Relaxed structures from a DFT study of a Si vacancy near the interface of pseudomorphic Si0.75Ge0.25 on Si(001)

They can include metastable forms and reference structures, such as a clean host or a free molecule. Learned potentials proposed many of the starting structures, and made any amorphous part.

A periodic cell (Ge30Si209, charge -4), relaxed in r2SCAN:
239
Lattice="12.174 0 0 0 12.174 0 0 0 32.9198" pbc="T T T"
Si 7.937 0.61 0.711
Si 11.581 1.862 0.711
Si 3.057 3.038 0.73
Si 6.704 4.293 0.718
Ge 10.366 5.489 0.746
Si 1.847 6.688 0.731
Si 5.491 7.93 0.733
Ge 9.142 9.146 0.737
Ge 0.645 10.316 0.711
Si 4.286 11.575 0.733
Ge 0.039 0.037 2.113
Si 3.683 1.225 2.106
Ge 7.345 2.454 2.12
Si 10.998 3.641 2.132
Si 2.434 4.857 2.087
Si 6.141 6.116 2.09
Si 1.25 8.486 2.132
Si 4.88 9.752 2.109
Si 8.507 10.995 2.116
Si 9.78 7.332 2.157
Si 1.889 0.626 3.499
Si 5.497 1.807 3.49
Si 9.206 3.037 3.522
Si 0.631 4.283 3.49
Ge 4.281 5.501 3.469
Si 7.953 6.714 3.482
Si 11.608 7.924 3.524
Si 3.06 9.15 3.486
Si 6.702 10.365 3.48
Ge 10.342 11.588 3.539
Si 7.331 8.535 4.817
Si 6.124 0.01 4.864
Ge 1.245 2.45 4.913
Ge 4.9 3.63 4.917
Ge 8.6 4.885 4.914
Si 0.028 6.09 4.883
Si 3.638 7.335 4.858
Si 11.026 9.752 4.895
Si 2.49 10.984 4.853
Si 9.783 1.262 4.954
Si 7.93 0.65 6.247
Si 1.845 6.699 6.235
Ge 5.509 7.899 6.222
Ge 9.17 9.101 6.237
Si 4.29 11.624 6.215
Si 3.063 3.062 6.335
Si 6.754 4.256 6.293
Si 10.464 5.445 6.341
Ge 0.668 10.448 6.32
Si 11.595 1.854 6.362
Si 3.686 1.21 7.65
Si 2.423 4.907 7.65
Si 6.101 6.062 7.636
Si 9.748 7.256 7.642
Si 1.227 8.511 7.596
Ge 4.905 9.796 7.622
Si 7.375 2.446 7.653
Ge 8.596 11.005 7.657
Si 0.143 0.139 7.807
Si 11.122 3.667 7.794
Si 5.513 1.874 8.967
Si 9.202 3.039 9.035
Si 4.277 5.429 8.973
Si 7.917 6.648 8.984
Ge 11.567 7.93 9.019
Ge 3.019 9.137 9.016
Si 6.741 10.376 9.019
Si 10.444 11.633 9.07
Si 1.978 0.843 9.236
Si 0.836 4.176 9.238
Si 4.592 3.543 10.34
Ge 6.147 0.052 10.386
Si 9.894 1.278 10.444
Si 8.406 4.814 10.363
Si 0.009 6.065 10.367
Ge 3.628 7.234 10.405
Ge 7.307 8.5 10.38
Si 10.968 9.78 10.422
Si 2.409 11.001 10.36
Si 2.248 2.77 11.077
Ge 11.903 1.904 11.731
Si 6.511 4.189 11.684
Ge 10.279 5.474 11.725
Si 8.017 0.656 11.776
Si 1.761 6.654 11.804
Si 5.471 7.851 11.779
Si 9.134 9.16 11.774
Si 0.624 10.369 11.772
Ge 4.228 11.577 11.776
Si 3.389 1.325 12.907
Si 2.312 4.661 12.917
Si 7.24 2.444 13.089
Si 6.02 6.006 13.115
Si 9.661 7.313 13.119
Si 1.215 8.526 13.107
Si 8.505 10.969 13.14
Ge 10.904 3.612 13.167
Ge 4.858 9.69 13.166
Si 12.143 12.153 13.156
Ge 5.308 1.82 14.375
Si 4.119 5.381 14.378
Si 1.813 0.545 14.472
Si 9.015 3.068 14.502
Si 0.6 4.263 14.473
Si 7.844 6.672 14.483
Ge 11.52 7.934 14.486
Si 2.99 9.09 14.535
Si 6.697 10.348 14.527
Si 10.325 11.542 14.501
Si 4.801 3.658 15.835
Si 3.6 7.222 15.818
Si 5.997 12.169 15.836
Ge 9.663 1.216 15.872
Ge 1.187 2.403 15.857
Si 8.462 4.877 15.881
Ge 12.158 6.058 15.903
Si 7.27 8.5 15.867
Si 10.905 9.755 15.904
Si 2.4 10.931 15.879
Si 7.807 0.589 17.239
Si 3.028 3.037 17.25
Si 6.628 4.257 17.218
Si 5.424 7.876 17.201
Si 9.086 9.107 17.249
Si 0.573 10.345 17.249
Si 4.217 11.54 17.241
Si 11.518 1.821 17.267
Si 10.285 5.455 17.263
Si 1.828 6.688 17.273
Si 3.622 1.203 18.606
Si 7.247 2.432 18.595
Si 10.913 3.64 18.626
Si 2.41 4.852 18.624
Si 6.042 6.076 18.599
Si 9.701 7.289 18.619
Si 1.193 8.518 18.615
Si 4.829 9.706 18.588
Si 8.461 10.942 18.6
Si 12.133 12.165 18.617
Si 1.794 0.604 19.974
Si 5.441 1.815 19.978
Si 9.081 3.028 19.971
Si 0.575 4.253 19.98
Si 4.232 5.47 19.985
Si 7.871 6.682 19.974
Si 11.537 7.9 19.973
Si 3.015 9.126 19.98
Si 6.65 10.32 19.969
Si 10.3 11.55 19.967
Si 9.702 1.204 21.337
Si 1.189 2.428 21.343
Si 4.843 3.643 21.347
Si 8.488 4.857 21.34
Si 12.148 6.08 21.345
Si 3.625 7.299 21.346
Si 7.272 8.508 21.343
Si 10.925 9.729 21.336
Si 2.41 10.954 21.342
Si 6.057 12.158 21.335
Si 7.884 0.592 22.704
Si 11.535 1.817 22.702
Si 3.017 3.039 22.709
Si 6.671 4.25 22.712
Si 10.32 5.468 22.704
Si 1.801 6.691 22.71
Si 5.452 7.906 22.713
Si 9.104 9.119 22.705
Si 0.582 10.342 22.702
Si 4.236 11.562 22.709
Si 3.634 1.215 24.074
Si 7.286 2.423 24.071
Si 10.937 3.645 24.071
Si 2.416 4.867 24.074
Si 6.069 6.08 24.076
Si 9.721 7.296 24.071
Si 1.198 8.521 24.073
Si 4.852 9.737 24.074
Si 8.504 10.947 24.073
Si 12.154 12.169 24.07
Si 1.809 0.607 25.437
Si 5.463 1.821 25.44
Si 9.115 3.035 25.437
Si 0.592 4.258 25.438
Si 4.245 5.474 25.44
Si 7.899 6.689 25.44
Si 11.549 7.909 25.438
Si 3.028 9.13 25.439
Si 6.681 10.343 25.441
Si 10.333 11.561 25.439
Si 9.733 1.215 26.806
Si 1.211 2.436 26.805
Si 4.863 3.65 26.804
Si 8.512 4.863 26.804
Si 12.166 6.086 26.805
Si 3.645 7.305 26.802
Si 7.299 8.518 26.805
Si 10.949 9.738 26.804
Si 2.428 10.959 26.803
Si 6.079 12.172 26.806
Si 7.907 0.609 28.171
Si 11.562 1.829 28.171
Si 3.042 3.045 28.17
Si 6.689 4.258 28.172
Si 10.341 5.473 28.168
Si 1.824 6.697 28.169
Si 5.476 7.91 28.168
Si 9.127 9.132 28.171
Si 0.606 10.348 28.168
Si 4.255 11.566 28.173
Si 0.009 0.004 29.533
Si 3.658 1.224 29.54
Si 7.305 2.436 29.54
Si 10.961 3.655 29.543
Si 2.443 4.875 29.535
Si 6.085 6.086 29.537
Si 9.739 7.302 29.531
Si 1.226 8.527 29.535
Si 4.877 9.738 29.531
Si 8.525 10.961 29.538
Si 1.835 0.612 30.904
Si 5.484 1.833 30.914
Si 9.133 3.047 30.907
Si 0.623 4.267 30.902
Si 4.266 5.482 30.913
Si 7.912 6.702 30.899
Si 11.572 7.91 30.889
Si 3.061 9.127 30.902
Si 6.699 10.354 30.902
Si 10.359 11.577 30.896
Si 10.969 9.74 32.233
Si 6.104 0.006 32.276
Si 9.758 1.226 32.273
Si 1.236 2.443 32.269
Si 4.877 3.659 32.284
Si 8.514 4.877 32.261
Si 0.035 6.101 32.261
Si 3.667 7.309 32.286
Si 7.292 8.523 32.262
Si 2.487 10.966 32.255

A periodic cell (Ge30Si209, charge -3, net moment 1 μB), relaxed in r2SCAN:
239
Lattice="12.174 0 0 0 12.174 0 0 0 32.9198" pbc="T T T"
Si 7.918 0.601 0.699
Si 11.564 1.854 0.705
Si 3.038 3.033 0.724
Si 6.68 4.288 0.702
Ge 10.342 5.475 0.727
Si 1.828 6.683 0.72
Si 5.471 7.926 0.717
Ge 9.122 9.136 0.722
Ge 0.629 10.309 0.702
Si 4.271 11.567 0.726
Ge 0.013 0.024 2.103
Si 3.66 1.215 2.096
Ge 7.311 2.444 2.097
Si 10.97 3.633 2.12
Si 2.408 4.851 2.077
Si 6.107 6.111 2.07
Si 9.748 7.311 2.132
Si 1.228 8.478 2.121
Si 4.86 9.739 2.099
Si 8.477 10.979 2.1
Si 1.863 0.61 3.484
Si 5.471 1.795 3.478
Si 9.164 3.031 3.494
Si 0.603 4.277 3.477
Ge 4.252 5.496 3.456
Si 7.912 6.712 3.456
Si 11.575 7.897 3.491
Si 3.04 9.135 3.475
Si 6.678 10.349 3.474
Ge 10.308 11.565 3.517
Si 7.3 8.518 4.816
Si 2.463 10.967 4.838
Si 9.719 1.242 4.911
Ge 1.209 2.436 4.887
Ge 4.872 3.624 4.895
Ge 8.538 4.88 4.873
Si 0.002 6.083 4.873
Si 3.616 7.325 4.855
Si 10.973 9.707 4.856
Si 6.093 12.169 4.853
Si 7.888 0.639 6.244
Si 1.823 6.692 6.235
Ge 5.483 7.881 6.229
Ge 9.137 9.079 6.241
Ge 0.62 10.371 6.249
Si 4.263 11.603 6.208
Si 11.53 1.828 6.29
Si 3.032 3.047 6.303
Si 6.714 4.25 6.282
Si 10.39 5.46 6.279
Si 3.665 1.207 7.62
Si 7.298 2.435 7.643
Si 2.425 4.89 7.626
Si 6.067 6.041 7.647
Si 1.215 8.502 7.611
Ge 4.876 9.78 7.626
Si 0.016 0.042 7.667
Si 10.976 3.65 7.673
Si 9.727 7.239 7.655
Ge 8.537 10.984 7.651
Si 1.841 0.679 9.014
Si 5.448 1.902 8.997
Si 9.127 3.03 9.015
Si 0.66 4.207 9.034
Si 4.26 5.391 9.009
Si 7.892 6.636 8.997
Ge 11.573 7.889 9.039
Ge 3.007 9.14 9.047
Si 6.695 10.375 9.036
Si 10.392 11.585 9.047
Ge 6.097 0.07 10.392
Si 9.807 1.242 10.4
Si 1.622 2.552 10.439
Si 4.541 3.537 10.439
Si 8.408 4.812 10.385
Si 0.046 6.023 10.403
Ge 3.637 7.221 10.421
Ge 7.297 8.504 10.39
Si 10.97 9.756 10.425
Si 2.397 11.024 10.386
Ge 11.776 1.839 11.69
Si 6.513 4.211 11.703
Ge 10.299 5.47 11.729
Si 7.971 0.66 11.781
Si 5.464 7.896 11.802
Si 9.137 9.158 11.78
Si 0.639 10.317 11.778
Ge 4.162 11.781 11.821
Si 1.854 6.489 11.851
Si 3.467 1.624 13.061
Si 7.277 2.474 13.116
Si 2.554 4.531 13.091
Si 6.05 6.047 13.144
Si 9.695 7.318 13.128
Si 1.269 8.442 13.095
Ge 4.845 9.795 13.148
Si 8.529 10.985 13.141
Ge 10.996 3.63 13.168
Si 0.051 12.147 13.151
Si 1.878 0.609 14.489
Ge 5.408 1.838 14.491
Si 9.09 3.073 14.497
Si 0.698 4.254 14.5
Si 4.217 5.444 14.509
Si 7.885 6.688 14.496
Ge 11.564 7.932 14.489
Si 3.019 9.105 14.534
Si 6.716 10.371 14.528
Si 10.37 11.568 14.488
Ge 9.709 1.225 15.885
Ge 1.21 2.409 15.917
Si 4.885 3.686 15.921
Si 8.516 4.884 15.884
Ge 0.027 6.057 15.907
Si 3.658 7.285 15.881
Si 7.303 8.522 15.87
Si 10.951 9.772 15.891
Si 2.429 10.954 15.872
Si 6.066 12.17 15.894
Si 5.479 7.917 17.243
Si 9.127 9.131 17.243
Si 7.868 0.596 17.277
Si 11.542 1.828 17.306
Si 3.072 3.053 17.282
Si 6.706 4.276 17.271
Si 10.328 5.468 17.273
Si 1.863 6.707 17.288
Si 0.609 10.362 17.252
Si 4.248 11.551 17.252
Si 3.658 1.212 18.625
Si 7.301 2.439 18.631
Si 10.94 3.656 18.649
Si 2.444 4.87 18.643
Si 6.093 6.101 18.627
Si 9.737 7.309 18.62
Si 1.22 8.535 18.625
Si 4.868 9.735 18.621
Si 8.511 10.947 18.625
Si 12.164 12.169 18.639
Si 1.826 0.611 19.988
Si 5.478 1.825 19.995
Si 9.12 3.04 20.006
Si 0.607 4.267 19.995
Si 4.269 5.485 19.997
Si 7.914 6.708 19.993
Si 11.566 7.915 19.983
Si 3.044 9.137 19.991
Si 6.69 10.343 19.992
Si 10.338 11.556 19.994
Si 6.09 -0.001 21.355
Si 9.736 1.211 21.359
Si 1.216 2.436 21.353
Si 4.871 3.654 21.357
Si 8.516 4.875 21.357
Si 12.172 6.092 21.355
Si 3.651 7.309 21.356
Si 7.301 8.525 21.362
Si 10.953 9.734 21.356
Si 2.437 10.961 21.355
Si 7.912 0.605 22.723
Si 11.565 1.825 22.717
Si 3.041 3.048 22.716
Si 6.694 4.263 22.722
Si 10.345 5.481 22.717
Si 1.824 6.7 22.718
Si 5.475 7.916 22.722
Si 9.129 9.131 22.723
Si 0.608 10.35 22.716
Si 4.262 11.569 22.718
Si -0.001 0.001 24.081
Si 3.652 1.221 24.08
Si 7.305 2.435 24.082
Si 10.955 3.653 24.08
Si 2.432 4.872 24.08
Si 6.084 6.088 24.084
Si 9.737 7.303 24.084
Si 1.216 8.525 24.082
Si 4.869 9.743 24.082
Si 8.522 10.956 24.087
Si 1.826 0.613 25.443
Si 5.477 1.827 25.444
Si 9.13 3.043 25.445
Si 0.607 4.264 25.444
Si 4.258 5.479 25.444
Si 7.912 6.695 25.447
Si 11.564 7.915 25.445
Si 3.042 9.135 25.444
Si 6.694 10.348 25.447
Si 10.349 11.568 25.448
Si 6.084 0.001 26.808
Si 9.739 1.22 26.812
Si 1.217 2.439 26.808
Si 4.868 3.653 26.806
Si 8.519 4.866 26.809
Si 12.172 6.088 26.809
Si 3.65 7.307 26.805
Si 7.305 8.521 26.808
Si 10.957 9.741 26.809
Si 2.435 10.961 26.807
Si 7.91 0.61 28.171
Si 11.567 1.831 28.173
Si 3.045 3.047 28.171
Si 6.692 4.258 28.172
Si 10.345 5.475 28.17
Si 1.826 6.699 28.169
Si 5.478 7.911 28.166
Si 9.13 9.133 28.172
Si 0.611 10.351 28.169
Si 4.258 11.569 28.173
Si 0.005 0.004 29.532
Si 3.652 1.223 29.538
Si 7.298 2.433 29.537
Si 10.956 3.655 29.541
Si 2.436 4.874 29.532
Si 6.078 6.084 29.532
Si 9.733 7.301 29.529
Si 1.221 8.526 29.533
Si 4.871 9.737 29.527
Si 8.521 10.961 29.536
Si 1.829 0.611 30.901
Si 5.475 1.829 30.909
Si 9.124 3.041 30.899
Si 0.615 4.265 30.899
Si 4.256 5.481 30.905
Si 7.903 6.697 30.89
Si 11.564 7.908 30.884
Si 3.053 9.127 30.896
Si 6.691 10.351 30.894
Si 10.352 11.575 30.892
Si 8.494 4.867 32.247
Si 7.275 8.516 32.249
Si 10.954 9.736 32.227
Si 9.743 1.22 32.267
Si 1.22 2.438 32.265
Si 4.857 3.655 32.274
Si 0.018 6.097 32.255
Si 3.649 7.305 32.276
Si 2.474 10.961 32.25
Si 6.088 12.172 32.268

A periodic cell (Ge30Si209, charge -2), relaxed in r2SCAN:
239
Lattice="12.174 0 0 0 12.174 0 0 0 32.9198" pbc="T T T"
Si 7.935 0.61 0.712
Si 11.58 1.86 0.711
Si 3.055 3.038 0.731
Si 6.704 4.293 0.718
Ge 10.364 5.488 0.746
Si 1.845 6.688 0.73
Si 5.491 7.928 0.734
Ge 9.14 9.146 0.736
Ge 0.643 10.316 0.711
Si 4.285 11.574 0.731
Ge 0.038 0.036 2.113
Si 3.682 1.223 2.106
Ge 7.342 2.453 2.12
Si 10.996 3.64 2.131
Si 2.432 4.857 2.088
Si 6.141 6.114 2.093
Si 1.249 8.487 2.131
Si 4.879 9.751 2.107
Si 8.506 10.994 2.116
Si 9.78 7.331 2.155
Si 1.887 0.624 3.499
Si 5.495 1.806 3.491
Si 9.204 3.036 3.521
Si 0.63 4.281 3.49
Ge 4.279 5.5 3.47
Si 7.955 6.712 3.484
Si 11.607 7.925 3.523
Si 3.06 9.148 3.484
Si 6.7 10.365 3.479
Ge 10.341 11.586 3.539
Si 7.329 8.535 4.816
Si 6.123 0.01 4.866
Ge 1.244 2.448 4.913
Ge 4.898 3.63 4.917
Ge 8.601 4.881 4.916
Si 0.027 6.089 4.882
Si 3.638 7.335 4.859
Si 11.026 9.752 4.897
Si 2.489 10.983 4.853
Si 9.781 1.261 4.954
Si 7.929 0.649 6.249
Si 1.844 6.7 6.234
Ge 5.508 7.898 6.222
Ge 9.168 9.101 6.236
Si 4.288 11.622 6.216
Si 3.061 3.061 6.335
Si 6.752 4.255 6.292
Si 10.466 5.444 6.342
Ge 0.668 10.447 6.319
Si 11.595 1.852 6.361
Si 2.422 4.907 7.648
Si 6.1 6.062 7.635
Si 9.747 7.256 7.64
Si 1.226 8.512 7.597
Ge 4.905 9.795 7.621
Si 3.685 1.21 7.651
Si 7.373 2.447 7.654
Ge 8.596 11.004 7.658
Si 0.143 0.14 7.807
Si 11.123 3.663 7.795
Si 5.512 1.873 8.969
Si 9.201 3.038 9.035
Si 4.276 5.43 8.972
Si 7.916 6.647 8.983
Ge 11.565 7.932 9.018
Ge 3.02 9.135 9.015
Si 6.74 10.374 9.019
Si 10.444 11.632 9.07
Si 1.978 0.842 9.24
Si 0.836 4.179 9.239
Si 4.587 3.544 10.339
Ge 6.149 0.052 10.387
Si 9.896 1.279 10.444
Si 8.405 4.813 10.362
Si 0.006 6.067 10.367
Ge 3.627 7.234 10.405
Ge 7.307 8.499 10.379
Si 10.969 9.78 10.423
Si 2.41 10.999 10.36
Si 2.245 2.769 11.077
Ge 11.906 1.903 11.733
Si 6.507 4.189 11.684
Ge 10.277 5.474 11.724
Si 8.018 0.657 11.777
Si 1.76 6.654 11.804
Si 5.47 7.85 11.777
Si 9.133 9.16 11.774
Si 0.625 10.368 11.772
Ge 4.23 11.575 11.775
Si 3.388 1.321 12.906
Si 2.311 4.66 12.914
Si 7.24 2.445 13.089
Si 6.018 6.007 13.115
Si 9.66 7.313 13.119
Si 1.214 8.526 13.109
Si 8.506 10.97 13.141
Ge 10.905 3.613 13.165
Ge 4.86 9.688 13.168
Si 12.145 12.152 13.158
Ge 5.307 1.823 14.373
Si 4.118 5.379 14.377
Si 1.813 0.544 14.475
Si 9.017 3.067 14.501
Si 0.599 4.263 14.472
Si 7.843 6.673 14.483
Ge 11.519 7.934 14.487
Si 2.99 9.089 14.535
Si 6.697 10.348 14.527
Si 10.325 11.542 14.502
Si 4.801 3.658 15.836
Si 3.599 7.222 15.819
Si 5.995 12.171 15.834
Ge 9.665 1.216 15.872
Ge 1.188 2.405 15.857
Si 8.463 4.877 15.88
Ge 12.159 6.058 15.902
Si 7.271 8.5 15.868
Si 10.905 9.755 15.904
Si 2.402 10.93 15.88
Si 7.806 0.592 17.236
Si 6.629 4.256 17.218
Si 5.423 7.876 17.199
Si 0.573 10.344 17.249
Si 4.218 11.54 17.241
Si 11.52 1.821 17.267
Si 3.028 3.037 17.251
Si 10.285 5.455 17.261
Si 1.828 6.688 17.274
Si 9.087 9.107 17.25
Si 3.624 1.204 18.607
Si 7.248 2.432 18.596
Si 10.913 3.641 18.625
Si 2.411 4.852 18.626
Si 6.043 6.077 18.599
Si 9.703 7.289 18.62
Si 1.193 8.519 18.615
Si 4.831 9.706 18.589
Si 8.46 10.943 18.599
Si 12.134 12.166 18.617
Si 1.795 0.603 19.974
Si 5.442 1.815 19.98
Si 9.082 3.028 19.972
Si 0.575 4.253 19.98
Si 4.233 5.47 19.986
Si 7.871 6.683 19.973
Si 11.538 7.9 19.975
Si 3.016 9.125 19.979
Si 6.651 10.321 19.97
Si 10.299 11.552 19.964
Si 9.703 1.205 21.337
Si 1.19 2.428 21.343
Si 4.845 3.643 21.348
Si 8.488 4.858 21.339
Si 12.15 6.08 21.346
Si 3.626 7.299 21.346
Si 7.274 8.508 21.344
Si 10.925 9.731 21.334
Si 2.412 10.954 21.342
Si 6.058 12.158 21.335
Si 7.886 0.592 22.705
Si 11.536 1.817 22.702
Si 3.017 3.039 22.709
Si 6.672 4.25 22.712
Si 10.321 5.469 22.703
Si 1.803 6.691 22.711
Si 5.453 7.905 22.713
Si 9.106 9.119 22.706
Si 0.581 10.343 22.7
Si 4.237 11.561 22.709
Si 3.635 1.215 24.074
Si 7.287 2.423 24.073
Si 10.938 3.645 24.07
Si 2.417 4.866 24.076
Si 6.07 6.08 24.076
Si 9.722 7.296 24.072
Si 1.198 8.521 24.072
Si 4.853 9.736 24.074
Si 8.505 10.947 24.074
Si 12.154 12.17 24.07
Si 1.81 0.607 25.437
Si 5.464 1.821 25.439
Si 9.116 3.035 25.438
Si 0.592 4.257 25.438
Si 4.246 5.474 25.44
Si 7.9 6.689 25.439
Si 11.55 7.909 25.438
Si 3.028 9.13 25.437
Si 6.681 10.342 25.441
Si 10.334 11.56 25.44
Si 9.733 1.215 26.808
Si 1.211 2.436 26.805
Si 4.864 3.65 26.805
Si 8.513 4.863 26.804
Si 12.166 6.085 26.806
Si 3.645 7.305 26.801
Si 7.3 8.518 26.804
Si 10.95 9.737 26.806
Si 2.428 10.959 26.803
Si 6.079 12.172 26.806
Si 7.906 0.609 28.172
Si 11.563 1.828 28.172
Si 3.042 3.044 28.171
Si 6.689 4.258 28.172
Si 10.341 5.473 28.169
Si 1.824 6.696 28.169
Si 5.475 7.91 28.166
Si 9.126 9.131 28.171
Si 0.607 10.347 28.169
Si 4.255 11.566 28.172
Si 0.008 0.003 29.533
Si 3.657 1.223 29.54
Si 7.305 2.436 29.541
Si 10.961 3.655 29.543
Si 2.442 4.875 29.535
Si 6.084 6.087 29.536
Si 9.738 7.302 29.532
Si 1.226 8.525 29.535
Si 4.877 9.738 29.53
Si 8.524 10.961 29.538
Si 1.834 0.611 30.904
Si 5.483 1.832 30.914
Si 9.133 3.046 30.906
Si 0.622 4.267 30.902
Si 4.265 5.482 30.912
Si 7.91 6.701 30.898
Si 11.571 7.91 30.889
Si 3.062 9.126 30.902
Si 6.698 10.353 30.901
Si 10.357 11.576 30.896
Si 10.967 9.74 32.236
Si 6.103 0.005 32.276
Si 9.757 1.224 32.274
Si 1.235 2.442 32.27
Si 4.876 3.659 32.284
Si 8.514 4.876 32.261
Si 0.033 6.101 32.262
Si 3.667 7.308 32.287
Si 7.291 8.523 32.262
Si 2.485 10.964 32.255

A periodic cell (Ge30Si209, charge -2), relaxed in r2SCAN:
239
Lattice="12.174 0 0 0 12.174 0 0 0 32.9198" pbc="T T T"
Si 7.919 0.573 0.715
Si 11.569 1.83 0.713
Si 3.043 3.008 0.731
Si 6.685 4.263 0.711
Ge 10.351 5.452 0.734
Si 1.838 6.661 0.728
Si 5.481 7.899 0.732
Ge 9.131 9.112 0.739
Ge 0.638 10.284 0.715
Si 4.276 11.538 0.741
Ge 0.02 0 2.112
Si 3.664 1.189 2.106
Ge 7.312 2.419 2.11
Si 10.974 3.607 2.129
Si 2.414 4.825 2.085
Si 6.117 6.079 2.088
Si 9.761 7.282 2.147
Si 1.241 8.45 2.136
Si 4.864 9.706 2.12
Si 8.476 10.947 2.122
Si 1.871 0.578 3.499
Si 5.474 1.763 3.493
Si 9.168 3.003 3.504
Si 0.612 4.24 3.487
Ge 4.256 5.461 3.47
Si 7.929 6.673 3.476
Si 11.595 7.853 3.508
Si 3.05 9.095 3.506
Si 6.677 10.306 3.505
Ge 10.317 11.536 3.525
Si 7.296 8.46 4.846
Si 9.727 1.215 4.918
Ge 1.221 2.403 4.904
Ge 4.875 3.59 4.913
Ge 8.558 4.844 4.904
Si 0.022 6.033 4.898
Si 3.619 7.271 4.889
Si 10.983 9.67 4.854
Si 2.473 10.938 4.859
Si 6.091 12.137 4.873
Si 7.897 0.604 6.248
Ge 9.152 9.036 6.236
Si 4.266 11.573 6.243
Si 11.539 1.792 6.3
Si 3.042 3.003 6.331
Si 6.717 4.219 6.294
Si 10.421 5.409 6.317
Si 1.838 6.615 6.283
Ge 5.479 7.809 6.276
Ge 0.625 10.322 6.255
Si 7.314 2.408 7.638
Si 1.217 8.446 7.613
Ge 4.881 9.732 7.639
Ge 8.544 10.936 7.637
Si 3.667 1.181 7.672
Si 11.021 3.593 7.726
Si 2.45 4.809 7.708
Si 6.058 5.959 7.72
Si 9.738 7.205 7.659
Si 0.003 12.165 7.661
Si 1.821 0.577 9.02
Si 5.503 1.834 9.016
Si 9.132 3.004 9.017
Si 7.908 6.614 9.006
Ge 11.579 7.854 9.048
Ge 3.008 9.071 9.04
Si 6.715 10.327 9.023
Si 10.38 11.542 9.044
Si 0.701 4.132 9.143
Si 4.264 5.278 9.142
Si 9.715 1.185 10.383
Si 8.489 4.817 10.382
Si 0.068 6.001 10.431
Ge 3.667 7.189 10.448
Ge 7.31 8.48 10.393
Si 10.969 9.725 10.432
Si 2.409 10.941 10.382
Ge 6.092 12.161 10.388
Si 1.417 2.311 10.566
Si 4.785 3.425 10.606
Ge 11.584 1.746 11.736
Si 7.918 0.647 11.792
Si 6.674 4.253 11.764
Ge 10.331 5.475 11.757
Si 5.466 7.948 11.814
Si 9.133 9.156 11.787
Si 0.632 10.297 11.777
Ge 4.095 11.921 11.772
Si 1.868 6.495 11.858
Si 3.227 2.264 12.338
Si 9.699 7.329 13.141
Si 1.27 8.443 13.115
Ge 4.816 9.894 13.117
Si 8.512 10.988 13.144
Si 7.304 2.474 13.165
Ge 10.988 3.626 13.19
Si 2.541 4.587 13.184
Si 6.069 6.096 13.156
Si 0.019 12.113 13.174
Si 1.919 0.814 14.253
Ge 5.248 1.926 14.298
Si 9.099 3.086 14.528
Si 0.665 4.273 14.543
Si 4.249 5.494 14.538
Si 7.888 6.727 14.517
Ge 11.557 7.959 14.499
Si 3.014 9.181 14.517
Si 6.682 10.428 14.519
Si 10.341 11.567 14.502
Si 2.433 11.119 15.732
Si 6.014 0.116 15.797
Ge 9.714 1.238 15.9
Ge 1.215 2.412 15.899
Si 4.902 3.695 15.898
Si 8.508 4.909 15.895
Ge 0.012 6.096 15.919
Si 3.654 7.354 15.868
Si 7.29 8.576 15.864
Si 10.945 9.796 15.902
Si 7.826 0.638 17.232
Si 5.475 7.956 17.24
Si 9.115 9.165 17.246
Si 0.64 10.448 17.179
Si 4.236 11.618 17.185
Si 11.548 1.851 17.304
Si 3.075 3.087 17.256
Si 6.693 4.306 17.271
Si 10.318 5.496 17.28
Si 1.865 6.748 17.276
Si 12.168 0.022 18.628
Si 3.654 1.247 18.603
Si 7.296 2.467 18.622
Si 10.94 3.679 18.645
Si 2.445 4.901 18.624
Si 6.088 6.135 18.621
Si 9.726 7.342 18.619
Si 1.228 8.604 18.577
Si 4.851 9.796 18.579
Si 8.486 10.994 18.6
Si 1.829 0.64 19.977
Si 5.471 1.85 19.983
Si 9.116 3.063 19.997
Si 0.609 4.297 19.982
Si 4.265 5.511 19.987
Si 7.907 6.735 19.993
Si 11.573 7.963 19.951
Si 3.043 9.176 19.966
Si 6.673 10.377 19.97
Si 10.327 11.585 19.969
Si 6.084 0.025 21.347
Si 9.735 1.234 21.349
Si 1.216 2.463 21.343
Si 4.868 3.677 21.348
Si 8.512 4.897 21.35
Si 0 6.13 21.33
Si 3.647 7.342 21.337
Si 7.291 8.557 21.348
Si 10.945 9.764 21.338
Si 2.434 10.989 21.345
Si 7.912 0.621 22.714
Si 11.566 1.844 22.708
Si 3.041 3.066 22.71
Si 6.692 4.279 22.716
Si 10.349 5.505 22.7
Si 1.824 6.724 22.704
Si 5.47 7.936 22.712
Si 9.124 9.151 22.71
Si 0.603 10.37 22.702
Si 4.26 11.587 22.713
Si -0.001 0.018 24.075
Si 3.651 1.237 24.076
Si 7.304 2.448 24.076
Si 10.957 3.673 24.069
Si 2.43 4.892 24.07
Si 6.08 6.105 24.076
Si 9.734 7.321 24.073
Si 1.212 8.543 24.073
Si 4.866 9.758 24.078
Si 8.522 10.972 24.082
Si 1.826 0.62 25.441
Si 5.479 1.834 25.441
Si 9.133 3.053 25.438
Si 0.609 4.274 25.438
Si 4.257 5.489 25.439
Si 7.912 6.703 25.44
Si 11.562 7.924 25.439
Si 3.04 9.143 25.439
Si 6.695 10.355 25.444
Si 10.351 11.576 25.445
Si 6.086 0.005 26.808
Si 9.742 1.227 26.809
Si 1.218 2.445 26.806
Si 4.869 3.658 26.803
Si 8.519 4.872 26.805
Si 12.171 6.095 26.806
Si 3.649 7.313 26.802
Si 7.306 8.526 26.806
Si 10.958 9.746 26.808
Si 2.435 10.966 26.806
Si 7.914 0.607 28.171
Si 11.571 1.829 28.175
Si 3.048 3.044 28.171
Si 6.695 4.256 28.172
Si 10.347 5.473 28.171
Si 1.828 6.697 28.169
Si 5.48 7.908 28.165
Si 9.133 9.13 28.173
Si 0.614 10.348 28.171
Si 4.262 11.565 28.174
Si 3.654 1.216 29.541
Si 7.301 2.426 29.54
Si 10.957 3.649 29.546
Si 2.438 4.869 29.534
Si 6.082 6.079 29.534
Si 9.736 7.296 29.533
Si 1.224 8.52 29.538
Si 4.876 9.73 29.53
Si 8.524 10.955 29.54
Si 0.008 12.171 29.536
Si 1.833 0.596 30.907
Si 5.479 1.813 30.915
Si 9.128 3.026 30.906
Si 0.62 4.253 30.902
Si 4.261 5.467 30.909
Si 7.907 6.684 30.896
Si 11.568 7.896 30.89
Si 3.06 9.112 30.902
Si 6.697 10.336 30.902
Si 10.357 11.56 30.899
Si 10.96 9.72 32.24
Si 9.744 1.2 32.279
Si 1.223 2.423 32.27
Si 4.86 3.638 32.279
Si 8.499 4.851 32.255
Si 0.024 6.083 32.262
Si 3.658 7.288 32.284
Si 7.283 8.499 32.262
Si 2.479 10.943 32.259
Si 6.09 12.154 32.278
